Relaxed structures: I4/m Ba2CaWO6(112) on Imma Zn2SnO4(010) [spinel (110)]

1 cell of Ba2CaWO6(112) on 1 of Zn2SnO4(010), with [11-1] along [100]; the film is strained by +3.4% and +1.0% in the plane and −1.2% along its normal. The learned potential PET-MAD placed the film on the substrate, for up to three pairs of terminations. DFT then relaxed up to 6 Å on each side of the interface, with the rest of the substrate held and the rest of the film rigid, and the same atoms of each slab alone.

The interface (14 Ba, 7 Ca, 106 O, 16 Sn, 7 W and 32 Zn atoms), relaxed in r2SCAN+rVV10:
182
Lattice="5.9844 0 0 0 8.6596 0 0 0 60.48" pbc="T T F"
O 1.538 4.571 7.792
O 4.448 4.571 7.79
O 1.453 8.418 7.79
O 4.529 8.416 7.791
Zn 1.496 6.496 8.029
Zn 4.489 6.494 8.027
Zn 2.992 0.754 8.221
Zn 0.001 3.574 8.222
Sn 0 0.033 9.182
Sn 2.994 4.294 9.182
O 2.993 6.356 9.34
O 0.001 6.633 9.341
O 5.983 2.065 9.367
O 2.991 2.263 9.368
O 1.391 0.06 10.829
O 4.593 0.06 10.828
O 1.601 4.268 10.828
O 4.385 4.269 10.829
Zn 1.496 2.165 10.882
Zn 4.488 2.165 10.882
Zn 0 5.482 10.916
Zn 2.993 7.506 10.915
O 5.983 2.042 12.308
O 2.991 2.287 12.309
Sn 0 0 12.388
Sn 2.992 4.33 12.388
O 2.992 6.368 12.493
O 0 6.622 12.493
Zn 2.992 1.222 13.947
Zn 0 3.108 13.947
O 1.593 4.335 13.947
O 4.391 4.335 13.947
Zn 1.496 6.495 13.947
Zn 4.488 6.495 13.947
O 1.399 8.654 13.947
O 4.585 8.654 13.947
O 2.992 6.368 15.4
O 0 6.622 15.4
Sn 0 0 15.506
Sn 2.992 4.33 15.506
O 0 2.038 15.611
O 2.992 2.292 15.611
O 1.399 0.006 17.065
O 4.585 0.006 17.065
Zn 1.496 2.165 17.065
Zn 4.488 2.165 17.065
O 1.593 4.324 17.065
O 4.391 4.324 17.065
Zn 0 5.552 17.065
Zn 2.992 7.438 17.065
O 0 2.038 18.518
O 2.992 2.292 18.518
Sn 0 0 18.624
Sn 2.992 4.33 18.624
O 2.992 6.368 18.729
O 0 6.622 18.729
Zn 2.992 1.222 20.183
Zn 0 3.108 20.183
O 1.593 4.335 20.183
O 4.391 4.335 20.183
Zn 1.496 6.495 20.183
Zn 4.488 6.495 20.183
O 1.399 8.654 20.183
O 4.585 8.654 20.183
O 2.992 6.368 21.636
O 0 6.622 21.636
Sn 0 0 21.742
Sn 2.992 4.33 21.742
O 0 2.038 21.847
O 2.992 2.292 21.847
O 1.399 0.006 23.301
O 4.585 0.006 23.301
Zn 1.496 2.165 23.301
Zn 4.488 2.165 23.301
O 1.593 4.324 23.301
O 4.391 4.324 23.301
Zn 0 5.552 23.301
Zn 2.992 7.438 23.301
O 0 2.038 24.754
O 2.992 2.292 24.754
Sn 0 0 24.86
Sn 2.992 4.33 24.86
O 2.992 6.368 24.965
O 0 6.622 24.965
Zn 3.003 1.173 26.355
Zn 5.975 3.099 26.436
O 1.575 4.345 26.396
O 4.387 4.32 26.418
Zn 1.522 6.516 26.437
Zn 4.517 6.473 26.411
O 1.389 8.658 26.411
O 4.612 8.659 26.434
O 3.06 6.337 27.869
O 0.02 6.637 27.871
Sn 0.025 0.023 27.993
O 2.976 2.257 27.967
Sn 2.95 4.3 27.957
O 5.961 2.066 28.182
O 1.569 0.014 29.415
Zn 1.566 2.091 29.448
O 1.477 4.244 29.424
Zn 5.836 5.305 29.368
Zn 4.295 2.031 29.518
O 4.223 4.231 29.556
Zn 3.43 7.332 29.56
O 4.799 0.064 29.652
O 2.881 2.339 30.887
Sn 0.668 7.723 30.934
O 5.319 6.326 30.95
O 2.376 6.521 30.992
Sn 2.727 4.402 31.117
O 1.251 4.213 32.535
O 0.462 0 32.617
O 3.853 4.369 32.8
Ba 5.383 2.215 33.772
Ba 5.373 6.269 33.852
Ca 2.318 8.622 33.939
O 2.506 2.344 34.198
W 2.342 4.261 34.159
O 2.238 6.194 34.227
O 0.777 4.138 35.166
O 4.133 8.563 35.381
O 3.672 4.355 35.462
O 0.881 0.072 35.604
O 5.458 6.669 36.831
W 5.41 8.609 36.826
O 5.281 1.888 36.922
Ba 2.423 2.049 36.935
Ca 5.377 4.276 36.924
Ba 2.423 6.522 36.943
O 4.034 8.533 38.221
O 0.77 8.613 38.221
O 1.041 4.296 38.444
O 3.76 4.373 38.443
O 2.453 2.338 39.739
Ba 5.395 2.115 39.802
W 2.401 4.29 39.797
Ba 5.392 6.467 39.792
Ca 2.401 8.621 39.797
O 2.352 6.24 39.854
O 1.043 4.203 41.149
O 3.763 4.284 41.149
O 0.769 0.043 41.372
O 4.034 8.625 41.372
Ba 2.401 2.137 42.72
Ca 5.395 4.291 42.725
Ba 2.404 6.445 42.73
O 5.446 6.668 42.668
W 5.395 8.62 42.725
O 5.345 1.911 42.782
O 4.036 8.533 44.078
O 0.772 8.613 44.078
O 1.043 4.296 44.3
O 3.763 4.373 44.3
O 2.455 2.338 45.596
Ba 5.394 6.467 45.648
Ba 5.397 2.115 45.658
W 2.404 4.29 45.653
O 2.354 6.24 45.71
Ca 2.404 8.621 45.653
O 1.045 4.203 47.006
O 3.765 4.284 47.006
O 0.771 0.043 47.228
O 4.036 8.625 47.228
Ca 5.399 4.295 48.52
O 5.449 6.681 48.527
O 5.335 1.91 48.619
Ba 2.407 2.257 48.609
Ba 2.413 6.338 48.615
W 5.398 8.629 48.572
O 4.077 8.541 50.005
O 0.737 8.636 49.999
O 1.047 4.288 50.061
O 3.771 4.345 50.061
O 2.452 2.316 51.4
Ba 5.386 2.471 51.369
Ba 5.404 6.136 51.361
O 2.361 6.276 51.441
Ca 2.407 8.627 51.358
W 2.402 4.302 51.618
O 0.943 4.26 52.682
O 3.865 4.31 52.681

The strained slab of I4/m Ba2CaWO6(112) alone (14 Ba, 7 Ca, 42 O and 7 W atoms), relaxed in r2SCAN+rVV10:
70
Lattice="5.9844 0 0 0 8.6596 0 0 0 33.6" pbc="T T F"
O 0.95 4.264 6.842
O 3.857 4.308 6.842
W 2.404 4.277 7.909
O 2.438 2.301 8.105
O 2.369 6.259 8.129
Ba 5.39 2.44 8.186
Ba 5.403 6.113 8.175
Ca 2.404 8.613 8.165
O 0.738 0.018 9.526
O 1.034 4.246 9.47
O 3.771 4.289 9.471
O 4.071 8.598 9.525
Ba 2.401 2.244 10.909
Ba 2.405 6.325 10.915
O 5.45 6.666 10.918
O 5.344 1.894 10.996
Ca 5.395 4.284 11.011
W 5.396 8.606 10.959
O 4.037 8.533 12.295
O 0.774 8.613 12.295
O 1.045 4.295 12.517
O 3.764 4.373 12.517
O 2.456 2.338 13.813
Ba 5.399 2.115 13.876
W 2.405 4.29 13.871
O 2.356 6.24 13.927
Ba 5.396 6.467 13.865
Ca 2.405 8.62 13.871
O 1.046 4.203 15.223
O 3.767 4.284 15.223
O 0.773 0.043 15.445
O 4.038 8.625 15.446
O 5.45 6.668 16.741
Ba 2.405 2.137 16.794
Ca 5.399 4.291 16.799
Ba 2.408 6.445 16.804
W 5.399 8.62 16.799
O 5.349 1.911 16.855
O 4.04 8.533 18.151
O 0.776 8.613 18.151
O 1.047 4.295 18.374
O 3.766 4.373 18.373
Ba 5.401 2.115 19.732
O 2.458 2.338 19.67
W 2.407 4.29 19.727
Ba 5.398 6.467 19.722
Ca 2.407 8.62 19.727
O 2.358 6.24 19.784
O 1.048 4.203 21.079
O 3.769 4.284 21.079
O 0.775 0.043 21.302
O 4.04 8.625 21.302
Ca 5.403 4.295 22.594
O 5.453 6.681 22.601
W 5.402 8.629 22.646
O 5.339 1.909 22.693
Ba 2.41 2.257 22.682
Ba 2.417 6.338 22.689
O 1.051 4.288 24.134
O 3.775 4.345 24.135
O 4.08 8.541 24.079
O 0.741 8.636 24.073
Ba 5.389 2.47 25.443
Ba 5.408 6.136 25.435
Ca 2.411 8.627 25.432
O 2.456 2.316 25.474
O 2.365 6.276 25.515
W 2.406 4.302 25.692
O 0.947 4.26 26.755
O 3.869 4.31 26.754

The interface (14 Ba, 7 Ca, 106 O, 16 Sn, 7 W and 32 Zn atoms), relaxed in r2SCAN+rVV10:
182
Lattice="5.9844 0 0 0 8.6596 0 0 0 60.48" pbc="T T F"
O 1.538 4.571 7.78
O 4.448 4.571 7.778
O 1.453 8.418 7.778
O 4.529 8.416 7.779
Zn 1.496 6.496 8.016
Zn 4.489 6.494 8.014
Zn 2.992 0.754 8.209
Zn 0.001 3.574 8.209
Sn 0 0.033 9.169
Sn 2.994 4.294 9.169
O 2.993 6.356 9.328
O 0.001 6.633 9.328
O 5.983 2.065 9.355
O 2.991 2.263 9.356
O 1.391 0.06 10.816
O 4.593 0.06 10.816
O 1.601 4.268 10.816
O 4.385 4.269 10.817
Zn 1.496 2.165 10.87
Zn 4.488 2.165 10.87
Zn 0 5.482 10.903
Zn 2.993 7.506 10.902
O 5.983 2.042 12.295
O 2.991 2.287 12.296
Sn 0 0 12.375
Sn 2.992 4.33 12.375
O 2.992 6.368 12.481
O 0 6.622 12.481
Zn 2.992 1.222 13.934
Zn 0 3.108 13.934
O 1.593 4.335 13.934
O 4.391 4.335 13.934
Zn 1.496 6.495 13.934
Zn 4.488 6.495 13.934
O 1.399 8.654 13.934
O 4.585 8.654 13.934
O 2.992 6.368 15.388
O 0 6.622 15.388
Sn 0 0 15.493
Sn 2.992 4.33 15.493
O 0 2.038 15.599
O 2.992 2.292 15.599
O 1.399 0.006 17.052
O 4.585 0.006 17.052
Zn 1.496 2.165 17.052
Zn 4.488 2.165 17.052
O 1.593 4.324 17.052
O 4.391 4.324 17.052
Zn 0 5.552 17.052
Zn 2.992 7.438 17.052
O 0 2.038 18.506
O 2.992 2.292 18.506
Sn 0 0 18.611
Sn 2.992 4.33 18.611
O 2.992 6.368 18.717
O 0 6.622 18.717
Zn 2.992 1.222 20.17
Zn 0 3.108 20.17
O 1.593 4.335 20.17
O 4.391 4.335 20.17
Zn 1.496 6.495 20.17
Zn 4.488 6.495 20.17
O 1.399 8.654 20.17
O 4.585 8.654 20.17
O 2.992 6.368 21.624
O 0 6.622 21.624
Sn 0 0 21.729
Sn 2.992 4.33 21.729
O 0 2.038 21.835
O 2.992 2.292 21.835
O 1.399 0.006 23.288
O 4.585 0.006 23.288
Zn 1.496 2.165 23.288
Zn 4.488 2.165 23.288
O 1.593 4.324 23.288
O 4.391 4.324 23.288
Zn 0 5.552 23.288
Zn 2.992 7.438 23.288
O 0 2.038 24.742
O 2.992 2.292 24.742
Sn 0 0 24.847
Sn 2.992 4.33 24.847
O 2.992 6.368 24.953
O 0 6.622 24.953
O 1.406 0.013 26.398
O 4.588 0.014 26.403
Zn 2.996 1.238 26.423
Zn 5.981 3.09 26.415
O 1.587 4.317 26.396
O 4.387 4.316 26.402
Zn 1.496 6.498 26.4
Zn 4.484 6.499 26.408
O 2.982 6.321 27.834
O 0.002 6.669 27.819
Sn 0.012 0.054 27.945
Sn 2.979 4.274 27.938
O 0.014 2.068 28.108
O 2.99 2.256 28.133
Zn 5.966 5.574 29.442
O 1.564 4.351 29.503
O 4.383 4.385 29.487
Zn 3.009 7.402 29.474
O 1.429 8.614 29.516
O 4.579 8.615 29.495
Zn 4.526 2.2 29.61
Zn 1.533 2.144 29.705
O 0.001 1.792 30.984
Sn 2.954 4.614 30.978
Sn 5.978 8.371 30.985
O 3.08 2.592 31.056
O 0.021 6.402 31.181
O 3.081 6.548 31.243
O 5.768 8.564 32.949
O 3.035 4.405 33.055
Ba 4.707 2.177 33.28
Ba 4.756 6.435 33.764
Ca 1.696 8.562 34.055
O 1.771 2.363 34.191
W 1.751 4.238 34.41
O 1.59 6.134 34.383
O 5.891 4.153 34.727
O 3.525 8.541 35.516
O 0.34 8.611 35.771
O 2.67 4.212 35.938
Ca 4.808 4.198 36.941
O 4.845 6.588 36.913
W 4.839 8.546 36.912
O 4.739 1.82 37.068
Ba 1.869 1.869 37.108
Ba 1.844 6.537 37.135
O 3.466 8.45 38.332
O 0.202 8.531 38.332
O 0.473 4.213 38.555
O 3.193 4.29 38.555
Ba 4.827 2.032 39.913
O 1.885 2.256 39.851
W 1.834 4.207 39.908
Ba 4.824 6.384 39.903
Ca 1.834 8.538 39.908
O 1.784 6.158 39.965
O 0.475 4.12 41.261
O 3.195 4.201 41.261
O 3.466 8.543 41.483
O 0.201 8.62 41.483
Ba 1.833 2.054 42.831
Ca 4.827 4.208 42.836
Ba 1.836 6.362 42.841
O 4.878 6.585 42.779
W 4.827 8.537 42.837
O 4.777 1.828 42.893
O 3.468 8.45 44.189
O 0.204 8.531 44.189
O 0.475 4.213 44.412
O 3.195 4.29 44.411
O 1.887 2.256 45.707
Ba 4.83 2.032 45.77
W 1.836 4.207 45.765
O 1.786 6.158 45.821
Ba 4.826 6.384 45.76
Ca 1.836 8.538 45.765
O 0.477 4.12 47.117
O 3.197 4.201 47.117
O 3.468 8.543 47.34
O 0.204 8.62 47.339
Ba 1.821 1.921 48.61
Ba 1.815 6.541 48.626
Ca 4.811 4.216 48.731
O 4.889 6.598 48.675
W 4.823 8.552 48.731
O 4.812 1.84 48.753
O 0.836 4.228 49.848
O 3.371 8.505 49.923
O 0.18 8.543 50.117
O 3.66 4.235 50.888
O 1.98 2.3 51.433
W 1.797 4.223 51.371
O 1.958 6.14 51.462
Ba 4.921 1.961 51.698
Ba 4.926 6.494 51.706
Ca 2.135 8.552 51.768
O 0.595 4.205 52.698
O 4.099 8.555 52.694

The strained slab of I4/m Ba2CaWO6(112) alone (14 Ba, 7 Ca, 42 O and 7 W atoms), relaxed in r2SCAN+rVV10:
70
Lattice="5.9844 0 0 0 8.6596 0 0 0 33.6" pbc="T T F"
O 3.031 4.198 6.932
O 5.554 8.506 6.968
Ba 4.725 1.908 7.939
Ba 4.723 6.444 7.942
Ca 1.526 8.51 7.864
O 1.692 2.262 8.203
O 1.677 6.104 8.231
W 1.853 4.181 8.275
O 5.967 4.171 8.74
O 3.489 8.518 9.524
O 0.299 8.562 9.722
O 2.823 4.175 9.794
Ca 4.841 4.188 10.904
O 4.84 6.56 10.887
W 4.828 8.51 10.907
O 4.758 1.807 10.966
Ba 1.857 1.866 11.02
Ba 1.849 6.483 11.034
O 3.462 8.438 12.3
O 0.198 8.519 12.3
O 0.469 4.201 12.523
O 3.189 4.279 12.522
O 1.881 2.244 13.818
Ba 4.824 2.021 13.881
W 1.83 4.196 13.876
O 1.78 6.146 13.932
Ba 4.821 6.373 13.87
Ca 1.83 8.526 13.876
O 0.471 4.109 15.228
O 3.192 4.189 15.228
O 3.463 8.531 15.451
O 0.198 8.609 15.45
O 4.875 6.574 16.747
Ba 1.829 2.043 16.799
Ca 4.823 4.196 16.804
Ba 1.833 6.35 16.809
W 4.823 8.525 16.804
O 4.774 1.816 16.861
O 3.465 8.438 18.156
O 0.201 8.519 18.156
O 0.472 4.201 18.379
O 3.191 4.279 18.378
Ba 4.826 2.021 19.737
O 1.883 2.244 19.675
W 1.832 4.196 19.732
Ba 4.823 6.373 19.727
Ca 1.832 8.526 19.732
O 1.782 6.146 19.789
O 0.473 4.109 21.085
O 3.194 4.189 21.084
O 3.465 8.531 21.307
O 0.2 8.609 21.307
Ba 1.817 1.909 22.578
Ba 1.811 6.529 22.593
O 4.885 6.586 22.642
O 4.809 1.829 22.72
Ca 4.807 4.204 22.698
W 4.819 8.541 22.699
O 0.832 4.216 23.816
O 3.367 8.493 23.89
O 0.176 8.531 24.085
O 3.657 4.223 24.855
W 1.794 4.211 25.338
O 1.976 2.288 25.401
O 1.954 6.129 25.43
Ba 4.918 1.949 25.666
Ba 4.922 6.483 25.674
Ca 2.132 8.54 25.736
O 0.591 4.194 26.666
O 4.096 8.544 26.661

The interface (14 Ba, 7 Ca, 106 O, 16 Sn, 7 W and 32 Zn atoms), relaxed in r2SCAN+rVV10:
182
Lattice="5.9844 0 0 0 8.6596 0 0 0 60.48" pbc="T T F"
O 0.005 2.157 7.829
O 2.995 2.173 7.825
O 2.994 6.004 7.919
O 0.005 6.984 7.922
Sn 0.003 0.271 8.067
Sn 2.993 4.059 8.065
Zn 1.502 6.497 9.305
Zn 4.493 6.492 9.304
O 1.439 0.024 9.543
O 4.549 0.022 9.54
O 1.557 4.306 9.54
O 4.429 4.306 9.541
Zn 2.995 1.258 9.558
Zn 0.001 3.07 9.561
O 2.991 6.412 10.857
O 5.983 6.577 10.858
Sn 2.993 4.396 11.081
Sn 0 8.593 11.081
O 0 1.984 11.196
O 2.993 2.345 11.193
Zn 1.499 2.163 12.611
Zn 4.491 2.166 12.612
O 1.59 4.351 12.622
O 4.395 4.352 12.622
Zn 0.001 5.582 12.581
Zn 2.993 7.408 12.582
O 1.402 8.638 12.622
O 4.583 8.639 12.621
O 0 2.038 14.064
O 2.992 2.292 14.064
Sn 0 0 14.17
Sn 2.992 4.33 14.17
O 2.992 6.368 14.275
O 0 6.622 14.275
Zn 2.992 1.222 15.729
Zn 0 3.108 15.729
O 1.593 4.335 15.729
O 4.391 4.335 15.729
Zn 1.496 6.495 15.729
Zn 4.488 6.495 15.729
O 1.399 8.654 15.729
O 4.585 8.654 15.729
O 2.992 6.368 17.182
O 0 6.622 17.182
Sn 0 0 17.288
Sn 2.992 4.33 17.288
O 0 2.038 17.393
O 2.992 2.292 17.393
O 1.399 0.006 18.847
O 4.585 0.006 18.847
Zn 1.496 2.165 18.847
Zn 4.488 2.165 18.847
O 1.593 4.324 18.847
O 4.391 4.324 18.847
Zn 0 5.552 18.847
Zn 2.992 7.438 18.847
O 0 2.038 20.3
O 2.992 2.292 20.3
Sn 0 0 20.405
Sn 2.992 4.33 20.405
O 2.992 6.368 20.511
O 0 6.622 20.511
Zn 2.992 1.222 21.965
Zn 0 3.108 21.965
O 1.593 4.335 21.965
O 4.391 4.335 21.965
Zn 1.496 6.495 21.965
Zn 4.488 6.495 21.965
O 1.399 8.654 21.965
O 4.585 8.654 21.965
O 2.992 6.368 23.418
O 0 6.622 23.418
Sn 0 0 23.524
Sn 2.992 4.33 23.524
O 0 2.038 23.629
O 2.992 2.292 23.629
O 1.399 0.006 25.082
O 4.585 0.006 25.082
Zn 1.496 2.165 25.082
Zn 4.488 2.165 25.082
O 1.593 4.324 25.082
O 4.391 4.324 25.082
Zn 0 5.552 25.082
Zn 2.992 7.438 25.082
O 5.984 2.032 26.509
O 2.993 2.3 26.509
Sn 2.99 4.334 26.655
O 2.99 6.372 26.729
O 0.003 6.619 26.728
Sn 0.002 8.658 26.654
Zn 2.991 1.121 28.066
Zn 0.001 3.213 28.064
O 1.611 4.391 28.217
O 4.39 4.406 28.212
Zn 1.497 6.497 28.163
Zn 4.49 6.495 28.15
O 1.381 8.602 28.214
O 4.587 8.587 28.211
O 5.936 1.994 29.6
O 3.043 2.344 29.602
O 2.997 6.402 29.666
O 5.983 6.59 29.664
Sn 3.026 4.401 29.859
Sn 5.95 8.592 29.858
Zn 1.497 2.166 30.767
Zn 4.491 2.171 30.91
Zn 0.084 5.283 31.101
Zn 2.911 7.717 31.092
O 1.43 0.315 31.223
O 1.565 4.018 31.239
O 4.496 0.278 31.313
O 4.479 4.064 31.32
O 0.065 6.386 32.72
O 2.878 6.667 32.744
Ca 1.458 2.227 33.958
Ba 4.362 4.614 33.999
W 1.458 6.539 33.979
Ba 4.537 8.458 34.002
O 1.572 4.6 34.154
O 1.342 8.473 34.154
O 3.115 2.168 35.401
O 5.785 2.288 35.401
O 0.065 6.491 35.358
O 2.828 6.571 35.378
O 4.519 0.272 36.828
W 4.451 2.205 36.825
Ba 1.439 4.43 36.843
Ba 1.472 0 36.851
O 4.385 4.144 36.895
Ca 4.448 6.542 36.899
O 3.092 2.135 38.181
O 5.812 2.215 38.181
O 0.099 6.557 38.403
O 2.818 6.635 38.403
O 1.51 4.6 39.699
Ba 4.45 0.069 39.751
Ca 1.459 2.223 39.756
Ba 4.453 4.377 39.761
W 1.459 6.552 39.757
O 1.409 8.502 39.813
O 0.1 6.465 41.109
O 2.821 6.545 41.109
O 3.092 2.227 41.331
O 5.812 2.305 41.331
O 4.504 0.27 42.627
Ba 1.462 0.047 42.69
W 4.453 2.222 42.685
O 4.403 4.172 42.741
Ba 1.459 4.399 42.679
Ca 4.453 6.552 42.685
O 3.094 2.135 44.037
O 5.814 2.215 44.037
O 0.101 6.557 44.26
O 2.82 6.635 44.259
Ba 4.452 0.069 45.608
Ca 1.461 2.223 45.613
Ba 4.455 4.377 45.618
O 1.513 4.6 45.556
W 1.462 6.552 45.613
O 1.412 8.502 45.67
O 0.103 6.465 46.965
O 2.823 6.545 46.965
O 3.094 2.227 47.188
O 5.814 2.305 47.188
O 4.507 0.283 48.486
W 4.456 2.231 48.531
Ca 4.457 6.557 48.48
O 4.393 4.171 48.579
Ba 1.465 4.519 48.568
Ba 1.471 8.6 48.575
O 3.134 2.143 49.965
O 5.779 2.238 49.959
O 0.105 6.55 50.02
O 2.829 6.606 50.021
Ca 1.465 2.229 51.318
Ba 4.443 4.732 51.329
Ba 4.462 8.397 51.321
O 1.51 4.577 51.359
O 1.419 8.538 51.401
W 1.46 6.564 51.578
O 0.001 6.521 52.641
O 2.923 6.572 52.64
